Relaxed point defects in V2C (Pbcn)

Each is one defect in a periodic cell, named by the atoms that it adds and removes. Nearby atoms may have rearranged, and its site needn't be the most stable one. Unless it was free, the lattice is the bulk crystal's, which may come from another functional.

One V vacancy (C32V63), relaxed in r2SCAN:
95
Lattice="9.0222 -5.7379 0 18.0444 0 0 -9.0222 11.4757 10.0048" pbc="T T T"
V 14.634 -5.059 0.383
V 19.132 -5.078 0.379
V 23.636 -5.07 0.376
V 10.178 -2.262 0.417
V 5.669 -2.198 0.386
V 14.686 -2.193 0.376
V 19.237 -2.18 0.412
C 9.045 -3.699 1.224
C 13.529 -3.591 1.244
C 18.051 -3.586 1.248
C 11.272 -0.739 1.236
C 22.554 -3.593 1.254
C 2.27 -0.72 1.252
C 6.765 -0.716 1.252
C 15.775 -0.707 1.265
V 7.85 -2.186 2.127
V 12.362 -2.217 2.113
V 16.901 -2.18 2.113
V 21.405 -2.225 2.145
V 3.406 0.65 2.104
V 7.929 0.676 2.122
V 12.435 0.656 2.118
V 16.917 0.694 2.139
V 19.134 -0.656 2.815
V 5.608 -0.669 2.884
V 10.112 -0.686 2.865
V 14.623 -0.677 2.885
V 1.126 2.191 2.871
V 5.666 2.196 2.874
V 10.195 2.209 2.875
V 14.695 2.193 2.886
C 2.236 0.722 3.725
C 11.275 0.71 3.742
C 4.505 3.581 3.748
C 9.039 3.606 3.743
C 6.766 0.727 3.752
C 15.78 0.718 3.768
C -0.007 3.586 3.754
C 13.541 3.59 3.758
V 3.345 2.195 4.625
V 7.87 2.204 4.611
V 12.376 2.19 4.618
V 16.88 2.205 4.638
V -1.094 5.075 4.622
V 3.405 5.051 4.613
V 7.931 5.068 4.631
V 12.436 5.077 4.614
V 5.608 0.675 5.382
V 10.122 0.674 5.373
V 14.627 0.664 5.386
V 19.14 0.672 5.377
V 1.157 3.54 5.385
V 5.67 3.54 5.385
V 10.186 3.544 5.374
V 14.701 3.541 5.384
C 9.03 2.155 6.247
C 13.547 2.158 6.247
C 2.255 5.018 6.247
C 4.506 2.152 6.253
C 18.05 2.154 6.263
C -2.249 5.026 6.253
C 6.771 5.014 6.261
C 11.274 5.023 6.25
V 3.347 3.547 7.132
V 7.872 3.541 7.132
V 12.383 3.55 7.112
V 16.896 3.564 7.133
V -1.096 6.431 7.127
V 3.45 6.405 7.076
V 7.934 6.412 7.13
V 12.433 6.413 7.126
V 1.144 5.107 7.894
V 5.608 5.07 7.892
V 10.111 5.063 7.889
V 14.629 5.075 7.881
V -3.36 7.938 7.889
V 1.174 7.92 7.886
V 5.677 7.942 7.886
V 10.179 7.954 7.903
C 2.26 6.494 8.749
C 4.51 9.333 8.748
C -2.26 6.476 8.757
C 6.778 6.463 8.76
C 11.27 6.461 8.755
C -4.522 9.343 8.768
C 0.019 9.303 8.777
C 9.058 9.394 8.779
V -1.153 7.935 9.645
V 3.364 7.912 9.597
V 12.366 7.944 9.632
V 7.876 7.956 9.615
V -5.652 10.842 9.634
V -1.088 10.802 9.633
V 3.415 10.809 9.62
V 7.843 10.766 9.61
